Relaxed surfaces of MgHg2Cd2Te5 (I-4m2)

Miller indices refer to the conventional cell with roughly a = 4.7 Å, c = 32.9 Å. A slab's termination, or an adsorbate's site, needn't be the most stable one. Unless it was free, the lattice is the bulk crystal's, which may come from another functional.

A (100) slab (16 Cd, 16 Hg, 8 Mg and 40 Te atoms), relaxed in r2SCAN+rVV10 with the first 20 atoms held:
80
Lattice="4.6058 0 0 0 32.434 0 0 0 30.5003" pbc="T T F"
Cd 2.303 3.21 14.099
Te 0 4.836 14.099
Hg 2.303 9.741 14.099
Te 0 11.381 14.099
Mg 2.303 16.217 14.099
Te 0 17.786 14.099
Hg 2.303 22.693 14.099
Te 0 24.326 14.099
Cd 2.303 29.224 14.099
Te 0 30.865 14.099
Mg 0 0 16.402
Te 2.303 1.569 16.402
Hg 0 6.476 16.402
Te 2.303 8.109 16.402
Cd 0 13.007 16.402
Te 2.303 14.648 16.402
Cd 0 19.427 16.402
Te 2.303 21.053 16.402
Hg 0 25.958 16.402
Te 2.303 27.598 16.402
Te 2.303 1.737 6.947
Te 2.303 8.222 6.933
Te 2.303 21.212 6.899
Te 2.303 14.805 7.025
Te 2.303 27.743 6.984
Mg 0 0.497 7.724
Hg 0 6.93 7.79
Cd 0 13.496 7.818
Cd 0 19.937 7.774
Hg 0 26.451 7.834
Cd 2.303 3.183 9.344
Hg 2.303 9.673 9.311
Hg 2.303 22.647 9.291
Mg 2.303 16.235 9.391
Cd 2.303 29.21 9.369
Te 0 30.869 9.539
Te 0 4.82 9.572
Te 0 11.339 9.554
Te 0 17.816 9.552
Te 0 24.3 9.569
Te 2.303 21.115 11.743
Mg 0 0.03 11.83
Te 2.303 1.611 11.754
Te 2.303 8.16 11.751
Cd 0 13.032 11.823
Te 2.303 14.688 11.757
Hg 0 26.004 11.845
Te 2.303 27.645 11.756
Hg 0 6.535 11.854
Cd 0 19.487 11.856
Cd 2.303 3.27 18.644
Hg 2.303 22.753 18.646
Hg 2.303 9.787 18.655
Te 0 11.428 18.744
Mg 2.303 16.247 18.671
Te 0 17.828 18.746
Te 0 24.377 18.75
Cd 2.303 29.249 18.677
Te 0 30.905 18.743
Te 0 4.898 18.757
Te 2.303 1.599 20.948
Te 2.303 8.083 20.932
Te 2.303 21.037 20.928
Te 2.303 27.556 20.946
Te 2.303 14.652 20.961
Mg 0 0.018 21.109
Cd 0 12.993 21.131
Hg 0 6.43 21.209
Cd 0 19.4 21.156
Hg 0 25.89 21.19
Cd 2.303 3.72 22.727
Hg 2.303 10.234 22.666
Hg 2.303 23.147 22.711
Cd 2.303 29.713 22.682
Mg 2.303 16.714 22.776
Te 0 11.526 23.516
Te 0 31.022 23.476
Te 0 4.995 23.601
Te 0 17.954 23.553
Te 0 24.439 23.567
